Relaxed surfaces of PbTiNHf (P-6m2)

Miller indices refer to the conventional cell with roughly a = 3.3 Å, c = 14.1 Å. A slab's termination, or an adsorbate's site, needn't be the most stable one. Unless it was free, the lattice is the bulk crystal's, which may come from another functional.

A (0001) slab (4 Hf, 4 N, 4 Pb and 4 Ti atoms, net moment 0.5 μB), relaxed in r2SCAN with the first 10 atoms held:
16
Lattice="3.2958 0 0 -1.6479 2.8542 0 0 0 40.302" pbc="T T F"
Ti 1.648 0.951 12.1
Pb 0 1.903 14.438
Ti 1.648 0.951 16.775
N 0 0 17.77
Hf 0 1.903 18.927
Pb 1.648 0.951 21.375
Hf 0 1.903 23.823
N 0 0 24.98
Ti 1.648 0.951 25.975
Pb 0 1.903 28.313
Pb 1.648 0.951 7.261
Hf 0 1.903 9.918
N 0 0 11.081
Ti 1.648 0.951 30.652
N 0 0 31.659
Hf 0 1.903 32.852

A (0001) slab (16 Hf, 16 N, 16 Pb and 16 Ti atoms), relaxed in r2SCAN:
64
Lattice="6.5916 0 0 3.2958 5.7085 0 0 0 42.7502" pbc="T T F"
Pb 4.885 2.823 7.35
Pb 8.18 4.727 7.366
Hf 1.589 0.921 9.802
Hf 4.885 0.926 9.888
Hf 3.241 3.773 9.888
Hf 6.528 3.773 9.888
N 8.18 2.795 11.034
N 6.507 5.693 11.034
N 9.854 5.693 11.034
N 4.884 2.824 11.121
Ti 3.228 1.868 12.064
Ti 6.541 1.868 12.064
Ti 4.885 4.736 12.064
Ti 8.18 4.727 12.074
Pb 1.589 0.921 14.407
Pb 4.885 0.922 14.403
Pb 3.238 3.775 14.403
Pb 6.532 3.775 14.403
Ti 3.236 1.872 16.747
Ti 6.534 1.872 16.747
Ti 4.885 4.727 16.747
Ti 8.181 4.727 16.744
N 4.885 2.824 17.74
N 8.181 2.824 17.741
N 6.533 5.678 17.741
N 9.829 5.678 17.741
Hf 1.589 0.921 18.9
Hf 4.885 0.921 18.899
Hf 3.237 3.775 18.899
Hf 6.533 3.775 18.899
Pb 3.237 1.872 21.347
Pb 6.533 1.872 21.348
Pb 4.885 4.726 21.347
Pb 8.181 4.726 21.346
Hf 1.589 0.921 23.795
Hf 4.885 0.921 23.794
Hf 3.237 3.775 23.793
Hf 6.533 3.775 23.794
N 4.885 2.824 24.953
N 8.181 2.824 24.953
N 6.533 5.678 24.954
N 9.829 5.678 24.953
Ti 3.238 1.873 25.947
Ti 6.533 1.872 25.95
Ti 4.885 4.726 25.947
Ti 8.182 4.726 25.946
Pb 1.591 0.92 28.29
Pb 4.885 0.92 28.29
Pb 3.238 3.775 28.287
Pb 6.533 3.776 28.29
Ti 3.238 1.881 30.629
Ti 6.534 1.872 30.619
Ti 4.878 4.721 30.629
Ti 8.19 4.721 30.629
N 6.534 5.678 31.572
N 4.86 2.838 31.659
N 8.207 2.838 31.659
N 9.83 5.648 31.659
Hf 1.595 0.918 32.805
Hf 4.881 0.918 32.805
Hf 6.534 3.78 32.805
Hf 3.238 3.775 32.891
Pb 6.533 1.872 35.327
Pb 6.535 5.677 35.343
